Relaxed structures: P3221 SiO2(10-10) on R-3c AlF3(0001)

3 cells of SiO2(10-10) on 4 of AlF3(0001), with [1-210] along [11-20]; the film is strained by +2.9% and −1.6% in the plane and −0.4% along its normal. The learned potential PET-MAD placed the film on the substrate, for up to three pairs of terminations. DFT then relaxed up to 6 Å on each side of the interface, with the rest of the substrate held and the rest of the film rigid, and the same atoms of each slab alone.

The interface (36 Al, 108 F, 90 O and 45 Si atoms), relaxed in r2SCAN+rVV10:
279
Lattice="-2.3976 4.1527 0 -14.3854 -8.3054 0 0 0 53.76" pbc="T T F"
F -14.35 -2.751 6.524
F -7.158 1.402 6.524
F -9.265 -1.858 6.733
F -2.073 2.295 6.733
F -10.653 -4.075 7.121
F -3.46 0.077 7.121
Al -9.764 -2.899 7.908
Al -2.571 1.254 7.908
Al -11.97 -6.89 8.134
Al -4.777 -2.737 8.134
F -13.493 -6.656 8.936
F -13.924 -4.217 8.925
F -6.3 -2.504 8.936
F -6.731 -0.064 8.925
F -9.034 -4.127 9.049
F -11.104 -2.469 9.02
F -1.841 0.026 9.049
F -3.912 1.683 9.02
F -11.05 -5.789 9.082
F -8.706 -1.702 9.108
F -3.857 -1.637 9.082
F -1.513 2.45 9.108
Al -14.464 -5.567 10.062
Al -9.55 -5.494 10.087
Al -7.271 -1.414 10.062
Al -2.357 -1.341 10.087
F -14.863 -6.929 11.141
F -12.968 -5.261 11.074
F -15.326 -4.387 11.108
F -10.54 -4.408 11.126
F -12.49 -2.757 11.104
F -7.67 -2.777 11.141
F -10.525 -1.119 11.14
F -5.776 -1.108 11.074
F -3.347 -0.256 11.126
F -8.133 -0.234 11.108
F -5.297 1.395 11.104
F -3.332 3.034 11.14
Al -16.774 -4.154 12.174
Al -11.998 -4.149 12.151
Al -9.582 -0.001 12.174
Al -4.805 0.003 12.151
F -13.429 -7.194 13.205
F -11.503 -5.537 13.205
F -13.429 -3.88 13.205
F -8.634 -3.88 13.205
F -11.031 -3.041 13.205
F -6.236 -3.041 13.205
F -9.106 -1.384 13.205
F -4.311 -1.384 13.205
F -6.236 0.273 13.205
F -1.441 0.272 13.205
F -3.839 1.112 13.205
F -1.913 2.768 13.205
Al -11.988 -6.921 14.245
Al -9.59 -2.769 14.245
Al -4.795 -2.768 14.245
Al -2.398 1.384 14.245
F -12.944 -5.81 15.285
F -14.87 -4.153 15.285
F -10.075 -4.153 15.285
F -12.944 -2.496 15.285
F -8.149 -2.496 15.285
F -10.547 -1.657 15.285
F -5.752 -1.657 15.285
F -7.677 0 15.285
F -2.882 0 15.285
F -5.752 1.657 15.285
F -0.957 1.657 15.285
F -3.354 2.496 15.285
Al -14.385 -5.537 16.325
Al -9.59 -5.537 16.325
Al -7.193 -1.384 16.325
Al -2.398 -1.384 16.325
F -13.901 -6.921 17.365
F -15.826 -5.264 17.365
F -11.031 -5.264 17.365
F -13.429 -4.425 17.365
F -8.634 -4.425 17.365
F -11.503 -2.769 17.365
F -6.708 -2.768 17.365
F -8.634 -1.112 17.365
F -3.839 -1.112 17.365
F -6.236 -0.272 17.365
F -1.441 -0.272 17.365
F -4.311 1.384 17.365
Al -11.988 -4.153 18.405
Al -7.193 -4.153 18.405
Al -4.795 0 18.405
Al 0 0 18.405
F -12.472 -5.537 19.445
F -15.342 -3.88 19.445
F -10.547 -3.88 19.445
F -12.944 -3.041 19.445
F -8.149 -3.041 19.445
F -10.075 -1.384 19.445
F -5.28 -1.384 19.445
F -8.149 0.272 19.445
F -3.354 0.272 19.445
F -5.752 1.112 19.445
F -0.956 1.112 19.445
F -2.882 2.768 19.445
Al -12.026 -6.892 20.515
Al -9.573 -2.745 20.518
Al -7.201 1.358 20.475
Al -2.376 1.369 20.457
F -3.794 -1.722 21.418
F -1.836 -0.055 21.404
F -3.845 1.542 21.442
F -11.02 -5.783 21.507
F -9.05 -4.129 21.546
F -6.658 -0.008 21.54
F -1.512 2.515 21.543
F -13.466 -6.52 21.573
F -14.024 -4.072 21.649
F -10.99 -2.415 21.582
F -8.529 -1.712 21.614
F -6.154 -2.487 21.659
Al -4.756 2.689 22.399
Al -9.634 -5.457 22.596
Al -14.539 -5.466 22.668
Al -7.06 -1.318 22.694
F -3.425 -0.335 23.215
F -3.358 3.004 23.416
F -10.628 -4.242 23.462
F -14.976 -6.925 23.593
F -12.494 -2.672 23.637
F -8.165 -0.213 23.587
F -5.104 1.425 23.64
F -13.126 -5.195 23.749
F -15.537 -4.477 23.839
F -10.562 -1.076 23.759
F -5.734 -0.944 23.842
F -7.578 -2.647 23.921
Al -4.196 0.209 24.648
Al -12.126 -4.093 24.67
Al -9.531 -0.006 24.694
Al -0.485 -0.029 24.674
F -2.304 0.415 25.066
F -11.161 -5.122 25.574
F -4.027 -1.387 25.687
F -13.825 -7.054 25.824
F -8.73 -3.987 25.822
O -2.862 2.951 25.958
O -12.99 -3.436 26.075
O -8.62 -0.279 26.113
F -4.769 0.868 26.074
O -6.263 -1.18 26.92
O -10.663 -2.868 27.067
Si -4.706 -1.432 27.195
Si -9.53 -3.966 27.268
Si -12.289 -2.803 27.348
Si -7.543 -0.254 27.292
Si -14.077 -7.08 27.447
Si -2.405 2.572 27.424
O -1.263 1.423 27.524
O -6.964 1.203 27.637
O -10.039 -5.386 27.75
O -16.078 -4.367 27.978
O -13.192 -5.963 28.132
O -3.84 -0.553 28.201
O -8.416 -3.387 28.266
O -3.482 2.05 28.518
O -8.133 -0.803 28.692
O -12.712 -3.504 28.751
Si -3.746 0.647 29.288
Si -13.202 -4.904 29.358
Si -8.496 -2.208 29.374
O -14.661 -4.828 30.031
O -9.986 -2.071 29.971
O -5.196 0.762 29.975
O -2.626 0.286 30.419
O -12.167 -5.409 30.486
O -7.429 -2.594 30.513
O -14.462 -7.824 31.093
O -9.653 -5.01 31.131
O -4.873 -2.25 31.114
Si -15.559 -4.603 31.341
Si -10.786 -1.826 31.345
Si -5.995 0.947 31.346
Si -11.19 -4.822 31.619
Si -6.395 -2.053 31.619
Si -1.6 0.715 31.619
O -11.364 -3.237 31.855
O -6.569 -0.469 31.855
O -1.774 2.3 31.855
O -14.555 -3.961 32.426
O -9.76 -1.192 32.426
O -4.965 1.576 32.426
O -11.478 -5.598 33.004
O -6.683 -2.83 33.004
O -1.888 -0.061 33.004
Si -14.461 -2.84 33.581
Si -9.666 -0.071 33.581
Si -4.871 2.697 33.581
O -13.563 -6.799 34.158
O -8.767 -4.03 34.158
O -3.972 -1.262 34.158
O -13.444 -3.321 34.737
O -8.649 -0.553 34.737
O -3.854 2.216 34.737
O -15.664 -5.717 35.305
O -10.869 -2.949 35.305
O -6.074 -0.181 35.305
Si -14.38 -6.662 35.541
Si -9.585 -3.894 35.541
Si -4.79 -1.125 35.541
Si -12.389 -2.746 35.822
Si -7.594 0.023 35.822
Si -2.799 2.791 35.822
O -10.165 -5.313 36.057
O -5.37 -2.545 36.057
O -0.575 0.223 36.057
O -13.356 -6.037 36.628
O -8.561 -3.269 36.628
O -3.766 -0.5 36.628
O -12.677 -3.522 37.206
O -7.882 -0.753 37.206
O -3.087 2.015 37.206
Si -13.262 -4.916 37.783
Si -8.467 -2.147 37.783
Si -3.672 0.621 37.783
O -14.761 -4.722 38.36
O -9.966 -1.954 38.36
O -5.171 0.814 38.36
O -12.246 -5.398 38.939
O -7.451 -2.629 38.939
O -2.655 0.139 38.939
O -14.465 -7.794 39.507
O -9.67 -5.025 39.507
O -4.875 -2.257 39.507
Si -15.579 -4.586 39.743
Si -10.783 -1.818 39.743
Si -5.988 0.951 39.743
Si -11.19 -4.822 40.023
Si -6.395 -2.053 40.023
Si -1.6 0.715 40.023
O -11.364 -3.237 40.259
O -6.569 -0.469 40.259
O -1.774 2.3 40.259
O -14.555 -3.961 40.83
O -9.76 -1.192 40.83
O -4.965 1.576 40.83
O -11.467 -5.603 41.408
O -6.672 -2.835 41.408
O -1.877 -0.066 41.408
Si -14.457 -2.84 41.983
Si -9.662 -0.072 41.983
Si -4.867 2.696 41.983
O -13.543 -6.784 42.586
O -8.748 -4.016 42.586
O -3.953 -1.247 42.586
O -13.46 -3.333 43.153
O -8.664 -0.564 43.153
O -3.869 2.204 43.153
O -15.677 -5.725 43.638
O -10.881 -2.957 43.638
O -6.086 -0.188 43.638
Si -14.402 -6.663 43.94
Si -9.607 -3.894 43.94
Si -4.812 -1.126 43.94
Si -12.376 -2.751 44.207
Si -7.581 0.017 44.207
Si -2.786 2.786 44.207
O -10.158 -5.323 44.446
O -5.362 -2.554 44.446
O -0.567 0.214 44.446
O -13.475 -5.962 45.077
O -8.68 -3.194 45.077
O -3.885 -0.425 45.077
O -12.605 -3.565 45.587
O -7.81 -0.797 45.587
O -3.015 1.972 45.587
Si -13.628 -4.705 46.081
Si -8.833 -1.936 46.081
Si -4.038 0.832 46.081
O -14.615 -4.567 47.212
O -9.82 -1.799 47.212
O -5.025 0.97 47.212

The strained slab of P3221 SiO2(10-10) alone (90 O and 45 Si atoms), relaxed in r2SCAN+rVV10:
135
Lattice="-2.3976 4.1527 0 -14.3854 -8.3054 0 0 0 34.56" pbc="T T F"
O -12.567 -3.438 6.566
O -9.531 -0.32 7.308
O -10.079 -4.248 7.444
O -1.677 2.299 7.425
O -6.602 -0.487 7.465
O -4.503 1.74 7.531
Si -11.597 -3.545 7.732
Si -3.237 2.493 7.961
Si -8.691 -4.72 8.05
Si -8.148 -0.148 8.091
Si -5.419 -1.154 8.286
O -5.514 -2.707 8.434
O -11.046 -2.107 8.44
O -0.972 -0.118 8.442
Si -0.977 1.457 8.611
O -12.318 -4.256 9.132
O -4.185 -0.599 9.101
O -14.016 -6.355 9.295
O -8.42 -3.725 9.338
O -8.013 -1.037 9.435
O -2.66 1.657 9.471
Si -13.254 -5.089 10.095
Si -8.516 -2.404 10.203
Si -3.675 0.531 10.197
O -14.665 -4.524 10.77
O -5.109 0.974 10.791
O -9.932 -2.079 10.852
O -7.396 -2.628 11.346
O -12.296 -5.45 11.389
O -2.681 0.046 11.371
O -14.491 -7.843 11.889
O -9.668 -5.032 11.926
O -4.869 -2.247 11.916
Si -15.54 -4.569 12.123
Si -10.79 -1.833 12.17
Si -5.988 0.96 12.17
Si -11.193 -4.827 12.441
Si -6.398 -2.058 12.441
Si -1.603 0.71 12.441
O -11.367 -3.242 12.677
O -6.572 -0.473 12.677
O -1.777 2.295 12.677
O -14.558 -3.965 13.247
O -9.763 -1.197 13.247
O -4.968 1.572 13.247
O -11.481 -5.603 13.825
O -6.686 -2.834 13.825
O -1.891 -0.066 13.825
Si -14.464 -2.844 14.402
Si -9.669 -0.076 14.402
Si -4.874 2.693 14.402
O -13.566 -6.803 14.979
O -8.77 -4.035 14.979
O -3.975 -1.267 14.979
O -13.447 -3.326 15.559
O -8.652 -0.557 15.559
O -3.857 2.211 15.559
O -15.667 -5.722 16.126
O -10.872 -2.954 16.126
O -6.077 -0.185 16.126
Si -14.383 -6.667 16.363
Si -9.588 -3.898 16.363
Si -4.793 -1.13 16.363
Si -12.392 -2.75 16.643
Si -7.597 0.018 16.643
Si -2.802 2.787 16.643
O -10.168 -5.318 16.879
O -5.373 -2.55 16.879
O -0.578 0.219 16.879
O -13.359 -6.042 17.449
O -8.564 -3.273 17.449
O -3.769 -0.505 17.449
O -12.68 -3.526 18.028
O -7.885 -0.758 18.028
O -3.09 2.011 18.028
Si -13.265 -4.92 18.605
Si -8.47 -2.152 18.605
Si -3.675 0.616 18.605
O -14.764 -4.727 19.181
O -9.969 -1.959 19.181
O -5.174 0.81 19.181
O -12.249 -5.402 19.761
O -7.454 -2.634 19.761
O -2.658 0.135 19.761
O -14.468 -7.798 20.328
O -9.673 -5.03 20.328
O -4.878 -2.261 20.328
Si -15.582 -4.591 20.565
Si -10.786 -1.822 20.565
Si -5.991 0.946 20.565
Si -11.193 -4.827 20.845
Si -6.398 -2.058 20.845
Si -1.603 0.71 20.845
O -11.367 -3.242 21.081
O -6.572 -0.473 21.081
O -1.777 2.295 21.081
O -14.558 -3.965 21.651
O -9.763 -1.197 21.651
O -4.968 1.572 21.651
O -11.47 -5.608 22.23
O -6.675 -2.839 22.23
O -1.88 -0.071 22.23
Si -14.46 -2.845 22.805
Si -9.665 -0.077 22.805
Si -4.87 2.692 22.805
O -13.546 -6.789 23.407
O -8.751 -4.02 23.407
O -3.955 -1.252 23.407
O -13.463 -3.337 23.974
O -8.667 -0.569 23.974
O -3.872 2.2 23.974
O -15.68 -5.73 24.459
O -10.884 -2.961 24.459
O -6.089 -0.193 24.459
Si -14.405 -6.667 24.762
Si -9.61 -3.899 24.762
Si -4.815 -1.131 24.762
Si -12.379 -2.756 25.029
Si -7.584 0.013 25.029
Si -2.789 2.781 25.029
O -10.161 -5.327 25.268
O -5.365 -2.559 25.268
O -0.57 0.209 25.268
O -13.478 -5.967 25.898
O -8.683 -3.198 25.898
O -3.888 -0.43 25.898
O -12.608 -3.57 26.409
O -7.813 -0.802 26.409
O -3.018 1.967 26.409
Si -13.631 -4.709 26.902
Si -8.836 -1.941 26.902
Si -4.041 0.828 26.902
O -14.618 -4.572 28.033
O -9.823 -1.803 28.033
O -5.028 0.965 28.033

The interface (36 Al, 108 F, 90 O and 45 Si atoms), relaxed in r2SCAN+rVV10:
279
Lattice="-2.3976 4.1527 0 -14.3854 -8.3054 0 0 0 56" pbc="T T F"
F -9.563 -2.582 6.652
F -2.371 1.571 6.652
Al -9.536 -2.714 8.278
Al -2.343 1.439 8.278
F -13.591 -6.348 8.93
F -6.399 -2.195 8.93
F -10.946 -5.573 9
F -8.89 -4.105 9.038
F -11.05 -2.51 9.046
F -3.754 -1.421 9
F -1.697 0.048 9.038
F -3.857 1.643 9.046
F -15.885 -5.58 9.079
F -8.692 -1.428 9.079
Al -9.669 -5.516 10.076
Al -2.476 -1.363 10.076
Al -14.399 -5.612 10.18
Al -7.207 -1.459 10.18
F -12.956 -5.192 11.113
F -15.316 -4.38 11.11
F -10.553 -1.131 11.125
F -5.763 -1.04 11.113
F -8.123 -0.228 11.11
F -3.36 3.021 11.125
F -14.942 -6.941 11.187
F -10.497 -4.34 11.191
F -7.749 -2.789 11.187
F -12.5 -2.741 11.15
F -3.304 -0.188 11.191
F -5.307 1.412 11.15
Al -11.979 -4.117 12.182
Al -9.6 -0.033 12.191
Al -4.786 0.036 12.182
Al -2.408 4.12 12.191
F -13.433 -7.209 13.219
F -11.522 -5.532 13.216
F -13.43 -3.878 13.234
F -6.241 -3.057 13.219
F -9.075 -1.407 13.209
F -4.329 -1.379 13.216
F -6.237 0.275 13.234
F -1.882 2.746 13.209
F -8.634 -3.914 13.254
F -11.042 -3.01 13.251
F -1.441 0.239 13.254
F -3.849 1.143 13.251
Al -11.988 -6.921 14.278
Al -9.59 -2.769 14.278
Al -4.795 -2.768 14.278
Al -2.398 1.384 14.278
F -12.944 -5.81 15.318
F -14.87 -4.153 15.318
F -10.075 -4.153 15.318
F -12.944 -2.496 15.318
F -8.149 -2.496 15.318
F -10.547 -1.657 15.318
F -5.752 -1.657 15.318
F -7.677 0 15.318
F -2.882 0 15.318
F -5.752 1.657 15.318
F -0.957 1.657 15.318
F -3.354 2.496 15.318
Al -14.385 -5.537 16.358
Al -9.59 -5.537 16.358
Al -7.193 -1.384 16.358
Al -2.398 -1.384 16.358
F -13.901 -6.921 17.398
F -15.826 -5.264 17.398
F -11.031 -5.264 17.398
F -13.429 -4.425 17.398
F -8.634 -4.425 17.398
F -11.503 -2.769 17.398
F -6.708 -2.768 17.398
F -8.634 -1.112 17.398
F -3.839 -1.112 17.398
F -6.236 -0.272 17.398
F -1.441 -0.272 17.398
F -4.311 1.384 17.398
Al -11.988 -4.153 18.438
Al -7.193 -4.153 18.438
Al -4.795 0 18.438
Al 0 0 18.438
F -12.472 -5.537 19.478
F -15.342 -3.88 19.478
F -10.547 -3.88 19.478
F -12.944 -3.041 19.478
F -8.149 -3.041 19.478
F -10.075 -1.384 19.478
F -5.28 -1.384 19.478
F -8.149 0.272 19.478
F -3.354 0.272 19.478
F -5.752 1.112 19.478
F -0.956 1.112 19.478
F -2.882 2.768 19.478
Al -11.988 -6.921 20.518
Al -9.59 -2.769 20.518
Al -4.795 -2.768 20.518
Al -2.398 1.384 20.518
F -8.634 -1.632 21.517
F -3.85 -1.585 21.473
F -6.688 -0.007 21.543
F -1.868 -0.018 21.491
F -3.872 1.632 21.516
F -13.413 -6.625 21.575
F -10.993 -5.841 21.614
F -13.945 -4.162 21.581
F -9.102 -4.157 21.575
F -11.015 -2.521 21.608
F -6.218 -2.494 21.593
F -1.453 2.472 21.581
Al -2.402 -1.356 22.51
Al -11.943 -1.391 22.647
Al -7.223 -1.381 22.587
Al -14.396 -5.58 22.67
F -5.507 1.39 23.439
F -3.377 -0.138 23.469
F -7.755 -2.757 23.593
F -8.119 -0.199 23.577
F -3.434 3.001 23.601
F -14.837 -7.013 23.667
F -12.931 -5.179 23.665
F -15.381 -4.556 23.727
F -10.476 -4.424 23.721
F -10.488 -1.084 23.657
F -12.44 -2.726 23.823
F -5.821 -1.093 23.758
Al -4.802 0.119 24.452
Al -11.9 -4.164 24.72
Al -7.099 -4.056 24.692
Al -2.421 4.046 24.814
F -4.47 1.524 25.496
F -8.618 -4.016 25.739
F -6.324 -2.954 25.701
F -8.947 -1.343 25.678
F -1.643 0.058 25.7
F -2.217 2.452 25.732
F -4.037 -0.659 25.809
F -13.57 -7.501 25.924
F -10.937 -2.967 25.855
F -12.036 -5.131 26.04
Al -2.986 0.956 26.332
Al -9.388 -2.73 26.596
F -11.896 -1.405 27.898
F -4.477 -2.389 27.978
O -3.289 1.019 27.971
O -8.878 -2.511 28.176
O -13.535 -6.306 28.653
O -12.161 -3.746 28.841
O -2.896 3.492 28.763
O -7.096 -0.621 28.925
Si -7.372 0.94 29.225
Si -2.926 1.906 29.244
Si -12.178 -2.171 29.274
Si -7.796 -2.043 29.283
Si -14.438 -7.506 29.372
O -6.572 -3.09 29.404
Si -12.624 -5.204 29.464
O -1.431 1.542 29.737
O -11.232 -5.94 29.833
O -11.075 -1.554 30.284
O -3.938 1.45 30.446
O -6.556 1.498 30.502
O -15.947 -3.776 30.637
O -8.514 -1.953 30.727
O -13.425 -4.774 30.797
Si -9.951 -1.783 31.445
Si -5.236 1.193 31.4
Si -14.821 -4.456 31.535
O -15.354 -5.835 32.142
O -10.431 -3.179 32.087
O -5.528 -0.289 32.053
O -9.758 -0.633 32.586
O -5.027 2.213 32.642
O -14.567 -3.359 32.672
O -10.552 -5.498 33.23
O -5.807 -2.701 33.196
O -0.976 0.052 33.224
Si -5.933 -1.098 33.415
Si -10.748 -3.921 33.473
Si -1.165 1.63 33.478
Si -13.553 -2.754 33.734
Si -8.757 0.015 33.734
Si -3.962 2.783 33.734
O -12.267 -3.697 33.97
O -7.472 -0.928 33.97
O -2.676 1.84 33.97
O -14.489 -6.098 34.54
O -9.694 -3.33 34.54
O -4.899 -0.561 34.54
O -11.971 -6.768 35.119
O -7.176 -3.999 35.119
O -2.381 -1.231 35.119
Si -13.471 -6.578 35.696
Si -8.676 -3.809 35.696
Si -3.881 -1.041 35.696
O -14.053 -7.973 36.272
O -9.258 -5.204 36.272
O -4.463 -2.436 36.272
O -13.38 -5.456 36.852
O -8.585 -2.688 36.852
O -3.79 0.081 36.852
O -11.77 -3.412 37.419
O -6.975 -0.643 37.419
O -2.179 2.125 37.419
Si -11.946 -1.827 37.656
Si -7.151 0.941 37.656
Si -2.356 3.71 37.656
Si -12.354 -4.83 37.936
Si -7.559 -2.062 37.936
Si -2.764 0.707 37.936
O -11.068 -5.773 38.172
O -6.273 -3.004 38.172
O -1.478 -0.236 38.172
O -15.688 -4.022 38.742
O -10.893 -1.254 38.742
O -6.098 1.515 38.742
O -13.17 -4.691 39.321
O -8.375 -1.923 39.321
O -3.579 0.846 39.321
Si -14.67 -4.501 39.898
Si -9.875 -1.733 39.898
Si -5.08 1.036 39.898
O -15.252 -5.896 40.474
O -10.457 -3.128 40.474
O -5.662 -0.359 40.474
O -14.579 -3.38 41.054
O -9.784 -0.611 41.054
O -4.989 2.157 41.054
O -10.571 -5.488 41.621
O -5.776 -2.72 41.621
O -0.981 0.049 41.621
Si -10.747 -3.904 41.858
Si -5.952 -1.135 41.858
Si -1.157 1.633 41.858
Si -13.553 -2.754 42.138
Si -8.757 0.015 42.138
Si -3.962 2.783 42.138
O -12.267 -3.697 42.374
O -7.472 -0.928 42.374
O -2.676 1.84 42.374
O -14.489 -6.098 42.944
O -9.694 -3.33 42.944
O -4.899 -0.561 42.944
O -11.97 -6.756 43.523
O -7.175 -3.987 43.523
O -2.38 -1.219 43.523
Si -13.47 -6.573 44.098
Si -8.675 -3.805 44.098
Si -3.879 -1.036 44.098
O -14.03 -7.963 44.7
O -9.235 -5.194 44.7
O -4.44 -2.426 44.7
O -13.397 -5.463 45.267
O -8.602 -2.695 45.267
O -3.807 0.073 45.267
O -11.783 -3.419 45.753
O -6.987 -0.651 45.753
O -2.192 2.118 45.753
Si -11.957 -1.846 46.055
Si -7.162 0.922 46.055
Si -2.367 3.691 46.055
Si -12.352 -4.816 46.322
Si -7.557 -2.048 46.322
Si -2.762 0.72 46.322
O -11.072 -5.762 46.561
O -6.277 -2.993 46.561
O -1.482 -0.225 46.561
O -15.682 -4.162 47.191
O -10.887 -1.394 47.191
O -6.092 1.375 47.191
O -13.172 -4.607 47.701
O -8.377 -1.839 47.701
O -3.581 0.93 47.701
Si -14.67 -4.923 48.195
Si -9.875 -2.155 48.195
Si -5.08 0.613 48.195
O -15.044 -5.847 49.326
O -10.249 -3.079 49.326
O -5.454 -0.31 49.326
